Relaxed structures from a DFT study of Si2Cl6 adsorbed on amorphous SiO2 with 4.1 OH per nm²

They can include metastable forms and reference structures, such as a clean host or a free molecule. Learned potentials proposed many of the starting structures, and made any amorphous part.

A slab (Cl6H12O60Si31), relaxed in r2SCAN+rVV10 with the first 34 atoms held:
109
Lattice="12.0481 0 0 -0.1842 12.0409 0 0 0 32" pbc="T T F"
H 6.495 8.504 5
H 1.397 2.37 5.221
H 5.891 4.253 5.189
H 11.44 11.547 5.236
O 0.269 11.591 5.618
O 0.771 2.226 5.933
O 8.161 3.645 6.092
H 10.633 4.226 6.212
Si 6.606 3.958 6.436
Si 6.571 8.685 6.449
Si 0.771 0.764 6.654
O 7.192 10.182 6.744
H 2.94 4.14 6.884
Si 9.444 3.98 7.027
O 5.941 2.668 7.147
O 7.549 7.546 7.092
O 5.076 8.57 7.086
O 2.237 0.405 7.21
O 6.488 5.182 7.481
O 9.145 0.083 7.704
O 11.695 0.874 7.784
O 9.067 5.368 7.81
O 3.884 10.753 7.875
O 9.703 2.679 7.951
Si 7.654 6.183 7.968
Si 7.948 10.878 8
Si 3.326 0.06 8.346
Si 10.2 1.178 8.301
Si 4.285 9.267 8.312
O 8.806 9.659 8.647
O 2.967 8.441 8.835
O 6.863 11.426 9.101
O 5.329 9.28 9.562
O 2.308 11.819 9.685
Si 3.013 4.291 8.331
O 3 5.886 8.47
O 4.472 1.165 8.661
Si 5.367 2.515 8.669
O 4.385 3.747 8.989
O 1.806 3.578 9.148
O 7.318 6.419 9.536
Si 2.844 7.022 9.576
O 6.535 2.623 9.806
O 10.353 1.092 9.903
Si 9.202 9.468 10.211
O 1.398 6.801 10.283
O 10.693 9.984 10.481
O 11.734 3.271 10.563
O 4.13 7.03 10.58
Si 1.302 3.309 10.666
O 8.999 7.956 10.714
Si 7.111 11.485 10.703
O 9.051 3.172 10.785
Si 10.459 2.351 10.926
Si 4.957 8.403 10.912
O 7.964 0.858 11.04
Si 7.614 2.432 11.007
Si 7.651 7.084 10.965
Si 2.015 0.284 11.143
O 8.187 10.36 11.101
O 1.957 1.918 11.222
O 0.338 11.784 11.368
O 6.404 7.999 11.492
O 1.7 4.581 11.626
Si 1.178 6.125 11.748
O 5.869 11.309 11.723
O 3.964 9.26 11.85
Si 11.436 10.565 11.792
O 7.927 6.049 12.17
O 0.25 9.311 12.335
O 2.773 11.631 12.271
O 10.736 1.809 12.416
O 11.719 6.131 12.367
O 7.13 2.76 12.515
O 1.966 7.174 12.719
O 10.359 11.2 12.847
Si 3.373 10.283 12.959
Si 1.178 8.462 13.363
Si 5.963 11.265 13.373
Si 10.308 0.657 13.472
H 8.024 10.388 13.491
Cl 4.814 4.997 13.697
Si 8.236 6.46 13.727
O 9.695 7.198 13.737
O 8.764 0.963 13.82
Si 11.19 6.628 13.844
O 6.246 0.718 13.939
Si 7.39 1.854 13.865
O 2.284 9.509 13.884
O 7.141 10.249 13.855
O 4.581 10.675 13.94
H 7.038 8.338 14.157
O 7.112 7.397 14.382
O 0.141 7.787 14.415
Cl 1.432 3.171 14.596
O 8.369 5.105 14.62
O 11.244 0.679 14.787
H 9.278 4.956 14.933
O 11.098 5.367 14.876
H 11.873 4.806 15.006
H 7.549 3.701 15.056
O 7.295 2.763 15.174
H 11.177 1.41 15.403
Si 4.212 5.122 15.633
Cl 3.061 6.778 15.912
Cl 3.902 1.53 16.036
Si 2.872 3.264 16.077
Cl 5.77 5.178 16.922
Cl 1.912 3.493 17.857

A slab (Cl6H12O60Si31), relaxed in r2SCAN+rVV10 with the first 34 atoms held:
109
Lattice="12.0481 0 0 -0.1842 12.0409 0 0 0 32" pbc="T T F"
H 6.495 8.504 5
H 1.397 2.37 5.221
H 5.891 4.253 5.189
H 11.44 11.547 5.236
O 0.269 11.591 5.618
O 0.771 2.226 5.933
O 8.161 3.645 6.092
H 10.633 4.226 6.212
Si 6.606 3.958 6.436
Si 6.571 8.685 6.449
Si 0.771 0.764 6.654
O 7.192 10.182 6.744
H 2.94 4.14 6.884
Si 9.444 3.98 7.027
O 5.941 2.668 7.147
O 7.549 7.546 7.092
O 5.076 8.57 7.086
O 2.237 0.405 7.21
O 6.488 5.182 7.481
O 9.145 0.083 7.704
O 11.695 0.874 7.784
O 9.067 5.368 7.81
O 3.884 10.753 7.875
O 9.703 2.679 7.951
Si 7.654 6.183 7.968
Si 7.948 10.878 8
Si 3.326 0.06 8.346
Si 10.2 1.178 8.301
Si 4.285 9.267 8.312
O 8.806 9.659 8.647
O 2.967 8.441 8.835
O 6.863 11.426 9.101
O 5.329 9.28 9.562
O 2.308 11.819 9.685
Si 3.012 4.29 8.329
O 2.991 5.885 8.47
O 4.471 1.166 8.661
Si 5.366 2.516 8.669
O 4.385 3.749 8.988
O 1.805 3.566 9.139
O 7.319 6.42 9.536
Si 2.842 7.022 9.575
O 6.533 2.627 9.806
O 10.357 1.095 9.903
Si 9.199 9.47 10.213
O 1.396 6.805 10.283
O 10.688 9.99 10.488
O 11.734 3.276 10.561
O 4.13 7.027 10.576
Si 1.304 3.306 10.66
O 8.999 7.958 10.715
Si 7.109 11.487 10.703
O 9.05 3.175 10.785
Si 10.46 2.357 10.923
Si 4.956 8.4 10.91
O 7.968 0.859 11.027
Si 7.614 2.431 11.005
Si 7.652 7.083 10.966
Si 2.015 0.281 11.143
O 8.183 10.359 11.103
O 1.952 1.914 11.219
O 0.341 11.777 11.376
O 6.402 7.997 11.492
O 1.712 4.58 11.61
Si 1.183 6.12 11.745
O 5.867 11.316 11.725
O 3.962 9.257 11.847
Si 11.434 10.562 11.802
O 7.932 6.05 12.17
O 0.237 9.301 12.345
O 2.775 11.629 12.27
O 10.739 1.815 12.412
O 11.728 6.115 12.372
O 7.13 2.749 12.516
O 1.971 7.17 12.716
O 10.366 11.2 12.868
Si 3.37 10.278 12.957
Si 1.177 8.451 13.363
Si 5.956 11.266 13.376
Si 10.304 0.675 13.466
H 8.008 10.378 13.451
Cl 4.874 4.977 13.713
Si 8.244 6.452 13.728
O 9.706 7.185 13.742
O 8.745 0.92 13.79
O 6.231 0.717 13.949
Si 7.388 1.839 13.865
Si 11.198 6.604 13.851
O 2.276 9.507 13.881
O 7.139 10.25 13.851
O 4.577 10.667 13.94
H 7.041 8.328 14.154
O 7.126 7.391 14.389
O 0.148 7.769 14.42
Cl 1.498 3.221 14.555
O 8.373 5.091 14.612
O 11.238 0.896 14.768
H 9.281 4.937 14.927
O 11.1 5.346 14.879
H 11.835 4.726 14.966
H 7.571 3.684 15.058
O 7.317 2.745 15.175
H 11.14 0.31 15.519
Si 4.263 5.147 15.644
Cl 3.176 6.851 15.89
Cl 3.896 1.586 16.114
Si 2.873 3.33 16.082
Cl 5.814 5.163 16.944
Cl 1.865 3.606 17.828

A slab (Cl6H12O60Si31), relaxed in r2SCAN+rVV10 with the first 34 atoms held:
109
Lattice="12.0481 0 0 -0.1842 12.0409 0 0 0 32" pbc="T T F"
H 6.495 8.504 5
H 1.397 2.37 5.221
H 5.891 4.253 5.189
H 11.44 11.547 5.236
O 0.269 11.591 5.618
O 0.771 2.226 5.933
O 8.161 3.645 6.092
H 10.633 4.226 6.212
Si 6.606 3.958 6.436
Si 6.571 8.685 6.449
Si 0.771 0.764 6.654
O 7.192 10.182 6.744
H 2.94 4.14 6.884
Si 9.444 3.98 7.027
O 5.941 2.668 7.147
O 7.549 7.546 7.092
O 5.076 8.57 7.086
O 2.237 0.405 7.21
O 6.488 5.182 7.481
O 9.145 0.083 7.704
O 11.695 0.874 7.784
O 9.067 5.368 7.81
O 3.884 10.753 7.875
O 9.703 2.679 7.951
Si 7.654 6.183 7.968
Si 7.948 10.878 8
Si 3.326 0.06 8.346
Si 10.2 1.178 8.301
Si 4.285 9.267 8.312
O 8.806 9.659 8.647
O 2.967 8.441 8.835
O 6.863 11.426 9.101
O 5.329 9.28 9.562
O 2.308 11.819 9.685
Si 3.019 4.298 8.329
O 3.022 5.895 8.453
O 4.471 1.164 8.66
Si 5.367 2.514 8.668
O 4.387 3.748 8.989
O 1.81 3.604 9.158
O 7.324 6.418 9.537
Si 2.852 7.018 9.569
O 6.533 2.62 9.803
O 10.356 1.1 9.902
Si 9.193 9.475 10.217
O 1.407 6.772 10.271
O 10.675 10.008 10.507
O 11.735 3.285 10.551
O 4.134 7.028 10.577
Si 1.304 3.317 10.672
O 9.001 7.961 10.717
Si 7.105 11.494 10.704
O 9.046 3.185 10.766
Si 10.457 2.371 10.912
Si 4.962 8.4 10.912
O 7.971 0.862 11.036
Si 7.616 2.436 11.001
Si 7.657 7.081 10.967
Si 2.008 0.282 11.138
O 8.171 10.358 11.105
O 1.952 1.916 11.208
O 0.329 11.794 11.379
O 6.407 7.994 11.492
O 1.703 4.572 11.654
Si 1.186 6.121 11.747
O 5.86 11.333 11.723
Si 11.416 10.589 11.819
O 3.975 9.256 11.855
O 7.94 6.049 12.173
O 2.768 11.617 12.254
O 10.724 1.842 12.406
O 11.729 6.132 12.369
O 0.219 9.33 12.372
O 7.135 2.769 12.509
O 1.966 7.197 12.697
O 10.353 11.239 12.886
Si 3.375 10.281 12.956
Si 1.175 8.468 13.363
Si 5.951 11.29 13.375
Si 10.301 0.72 13.48
H 8.01 10.418 13.463
Cl 4.823 4.956 13.71
Si 8.253 6.453 13.73
O 9.72 7.171 13.749
O 8.746 0.975 13.829
O 6.221 0.743 13.943
Si 7.373 1.872 13.868
Si 11.217 6.607 13.856
O 2.284 9.511 13.884
O 7.138 10.281 13.853
O 4.574 10.687 13.94
H 7.052 8.337 14.141
Cl 2.632 1.961 14.372
O 7.142 7.403 14.385
O 0.16 7.775 14.427
O 8.375 5.095 14.622
O 11.26 0.964 14.758
O 11.139 5.345 14.885
H 9.274 4.935 14.953
H 7.538 3.717 15.059
O 7.242 2.789 15.169
H 11.933 4.912 15.209
H 11.202 0.385 15.519
Si 4.182 4.888 15.637
Cl 2.661 6.243 15.86
Si 3.266 2.783 16.118
Cl 5.67 5.361 16.927
Cl 4.566 1.548 17.053
Cl 1.627 3.058 17.315

A slab (Cl6H12O60Si31), relaxed in r2SCAN+rVV10 with the first 34 atoms held:
109
Lattice="12.0481 0 0 -0.1842 12.0409 0 0 0 32" pbc="T T F"
H 6.495 8.504 5
H 1.397 2.37 5.221
H 5.891 4.253 5.189
H 11.44 11.547 5.236
O 0.269 11.591 5.618
O 0.771 2.226 5.933
O 8.161 3.645 6.092
H 10.633 4.226 6.212
Si 6.606 3.958 6.436
Si 6.571 8.685 6.449
Si 0.771 0.764 6.654
O 7.192 10.182 6.744
H 2.94 4.14 6.884
Si 9.444 3.98 7.027
O 5.941 2.668 7.147
O 7.549 7.546 7.092
O 5.076 8.57 7.086
O 2.237 0.405 7.21
O 6.488 5.182 7.481
O 9.145 0.083 7.704
O 11.695 0.874 7.784
O 9.067 5.368 7.81
O 3.884 10.753 7.875
O 9.703 2.679 7.951
Si 7.654 6.183 7.968
Si 7.948 10.878 8
Si 3.326 0.06 8.346
Si 10.2 1.178 8.301
Si 4.285 9.267 8.312
O 8.806 9.659 8.647
O 2.967 8.441 8.835
O 6.863 11.426 9.101
O 5.329 9.28 9.562
O 2.308 11.819 9.685
Si 3.013 4.292 8.329
O 3.001 5.887 8.467
O 4.472 1.165 8.661
Si 5.366 2.516 8.669
O 4.384 3.748 8.989
O 1.805 3.576 9.142
O 7.321 6.42 9.537
Si 2.845 7.022 9.574
O 6.534 2.627 9.805
O 10.358 1.097 9.903
Si 9.199 9.472 10.213
O 1.399 6.799 10.28
O 10.687 9.995 10.491
O 11.735 3.278 10.559
O 4.13 7.029 10.578
Si 1.304 3.309 10.661
O 9.001 7.96 10.715
Si 7.11 11.49 10.703
O 9.051 3.178 10.782
Si 10.46 2.36 10.921
Si 4.958 8.401 10.911
O 7.97 0.861 11.025
Si 7.615 2.434 11.003
Si 7.654 7.085 10.966
Si 2.016 0.283 11.143
O 8.182 10.361 11.104
O 1.954 1.917 11.217
O 0.341 11.782 11.377
O 6.404 7.997 11.492
O 1.711 4.58 11.618
Si 1.185 6.121 11.745
O 5.868 11.323 11.727
O 3.966 9.26 11.849
Si 11.433 10.568 11.803
O 7.937 6.054 12.172
O 0.236 9.306 12.347
O 2.776 11.632 12.268
O 10.737 1.821 12.411
O 11.73 6.119 12.372
O 7.131 2.752 12.513
O 1.972 7.176 12.712
O 10.367 11.207 12.871
Si 3.373 10.282 12.956
Si 1.179 8.456 13.362
Si 5.957 11.274 13.378
Si 10.303 0.683 13.467
H 8.012 10.398 13.466
Cl 4.892 5.014 13.7
Si 8.25 6.459 13.729
O 9.712 7.192 13.743
O 8.743 0.922 13.79
Si 7.388 1.846 13.864
Si 11.203 6.61 13.852
O 2.278 9.512 13.88
O 7.14 10.26 13.855
O 4.578 10.673 13.941
O 6.228 0.726 13.951
H 7.051 8.339 14.153
O 7.134 7.402 14.389
O 0.154 7.773 14.421
Cl 1.53 3.241 14.584
O 8.38 5.099 14.614
O 11.236 0.912 14.768
H 9.289 4.946 14.929
O 11.104 5.352 14.881
H 11.843 4.736 14.974
H 7.578 3.692 15.055
O 7.322 2.754 15.173
H 11.119 0.349 15.534
Si 4.297 5.211 15.634
Cl 3.233 6.93 15.871
Si 2.904 3.403 16.108
Cl 3.939 1.668 16.194
Cl 5.855 5.223 16.926
Cl 1.891 3.725 17.844
